Relaxed surfaces of CsBi3Y4Te2 (R-3m)

Miller indices refer to the conventional cell with roughly a = 4.4 Å, c = 59.3 Å. A slab's termination, or an adsorbate's site, needn't be the most stable one. Unless it was free, the lattice is the bulk crystal's, which may come from another functional.

A (1 0 -1 10) slab (12 Bi, 4 Cs, 8 Te and 16 Y atoms), relaxed in r2SCAN+rVV10 with the first 20 atoms held:
40
Lattice="4.4646 0 0 0 23.6285 0 0 0 26.9311" pbc="T T F"
Te 2.232 13.975 11.431
Y 0 16.097 11.587
Bi 2.232 18.341 11.665
Cs 0 10.975 11.845
Y 0 20.564 11.756
Bi 2.232 22.789 11.845
Y 0 1.386 11.935
Bi 2.232 3.609 12.026
Y 0 5.852 12.103
Te 2.232 7.975 12.26
Te 0 16.084 14.671
Y 2.232 18.206 14.828
Bi 0 20.45 14.905
Y 2.232 22.673 14.996
Bi 0 1.269 15.086
Cs 2.232 13.084 15.086
Y 2.232 3.495 15.175
Bi 0 5.718 15.266
Y 2.232 7.961 15.344
Te 0 10.084 15.5
Te 0 11.953 8.083
Cs 2.232 8.829 8.262
Bi 0 16.26 8.322
Y 2.232 13.974 8.465
Bi 0 20.679 8.494
Y 2.232 18.435 8.633
Bi 0 1.459 8.662
Y 2.232 22.857 8.811
Y 2.232 3.632 9.019
Te 0 5.759 8.954
Y 0 20.427 17.912
Te 2.232 18.3 17.977
Y 0 1.201 18.12
Y 0 5.624 18.299
Bi 2.232 22.599 18.269
Bi 2.232 3.38 18.437
Y 0 10.084 18.467
Bi 2.232 7.799 18.609
Cs 0 15.23 18.669
Te 2.232 12.105 18.848

A (0001) slab (6 Bi, 2 Cs, 4 Te and 8 Y atoms), relaxed in r2SCAN+rVV10:
20
Lattice="4.4646 0 0 0 7.7329 0 0 0 36.1841" pbc="T T F"
Cs 0 7.71 8.513
Te 0 2.613 10.902
Te 2.232 6.408 10.945
Y 2.232 1.313 12.59
Y 0 5.13 12.634
Bi 0 0.004 14.451
Bi 2.232 3.863 14.471
Y 0 2.572 16.276
Y 2.232 6.45 16.268
Bi 2.232 1.289 18.092
Bi 0 5.155 18.092
Y 0 0.006 19.908
Y 2.232 3.861 19.916
Bi 0 2.574 21.733
Bi 2.232 6.448 21.713
Y 2.232 1.265 23.594
Y 0 5.18 23.55
Te 2.232 3.902 25.239
Te 0 7.698 25.282
Cs 0 2.601 27.671

A (10-14) slab (9 Bi, 3 Cs, 6 Te and 12 Y atoms), relaxed in r2SCAN+rVV10:
30
Lattice="4.4646 0 0 0 20.4641 0 0 0 30.2333" pbc="T T F"
Te 0 0.474 8.062
Y 2.232 2.049 9.191
Bi 0 4.236 9.885
Y 2.232 6.171 10.756
Cs 0 18.593 10.82
Bi 0 8.329 11.313
Te 2.232 0.975 12.051
Y 2.232 10.277 12.259
Y 0 2.955 12.826
Bi 0 12.44 12.783
Bi 2.232 5.084 13.592
Y 2.232 14.356 13.805
Y 0 7.184 14.345
Te 0 16.457 14.283
Bi 2.232 9.258 15.117
Cs 2.232 19.49 15.117
Y 0 11.332 15.888
Te 0 2.059 15.951
Y 2.232 4.16 16.428
Bi 2.232 13.432 16.641
Y 0 15.561 17.408
Bi 0 6.076 17.451
Y 2.232 8.239 17.974
Te 2.232 17.541 18.182
Bi 0 10.187 18.92
Cs 0 20.387 19.414
Y 2.232 12.345 19.478
Bi 0 14.28 20.348
Y 2.232 16.467 21.042
Te 0 18.042 22.172

A (10-17) slab (18 Bi, 6 Cs, 12 Te and 24 Y atoms), relaxed in r2SCAN+rVV10 with the first 26 atoms held:
60
Lattice="8.9292 0 0 -2.2323 21.7622 0 0 0 26.9357" pbc="T T F"
Cs 2.232 1.603 11.709
Cs 6.697 1.603 11.709
Te 0 4.631 11.745
Te 4.465 4.631 11.745
Te 2.232 20.337 11.672
Te 6.697 20.337 11.672
Y 2.232 6.706 12.216
Y 6.697 6.706 12.216
Bi 0 8.914 12.627
Bi 4.465 8.914 12.627
Y 2.232 11.098 13.048
Y 6.697 11.098 13.048
Bi 0 13.285 13.468
Bi 4.465 13.285 13.468
Y 2.232 15.473 13.888
Y 6.697 15.473 13.888
Bi 0 17.657 14.309
Bi 4.465 17.657 14.309
Y 2.232 19.864 14.72
Y 6.697 19.864 14.72
Te 2.232 0.178 15.19
Te 6.697 0.178 15.19
Cs 0 3.206 15.227
Cs 4.465 3.206 15.227
Te 2.232 6.234 15.264
Te 6.697 6.234 15.264
Cs -0.002 0.475 7.574
Te 2.232 3.291 8.113
Te 6.697 3.295 8.106
Y 0 5.166 8.816
Y 4.464 5.152 8.815
Bi 2.236 7.446 9.042
Bi 6.694 7.445 9.052
Y 0.001 9.517 9.651
Y 4.464 9.52 9.652
Bi 2.232 11.758 9.871
Bi 6.698 11.757 9.866
Y -0.003 13.858 10.492
Y 4.467 13.858 10.492
Bi 2.232 16.094 10.664
Bi 6.697 16.106 10.665
Y 0.013 18.184 11.375
Y 4.452 18.185 11.375
Y 0.013 8.386 15.561
Y 4.452 8.386 15.561
Bi 2.232 10.477 16.271
Bi 6.697 10.465 16.27
Y -0.003 12.713 16.444
Y 4.467 12.712 16.444
Bi 2.233 14.813 17.064
Bi 6.696 14.814 17.07
Y 0.001 17.051 17.284
Y 4.464 17.053 17.285
Bi 2.229 19.124 17.894
Bi 6.7 19.126 17.884
Y 0.001 21.419 18.12
Y 4.464 21.405 18.119
Te 0 1.514 18.829
Te 4.465 1.518 18.822
Cs 6.699 4.334 19.361
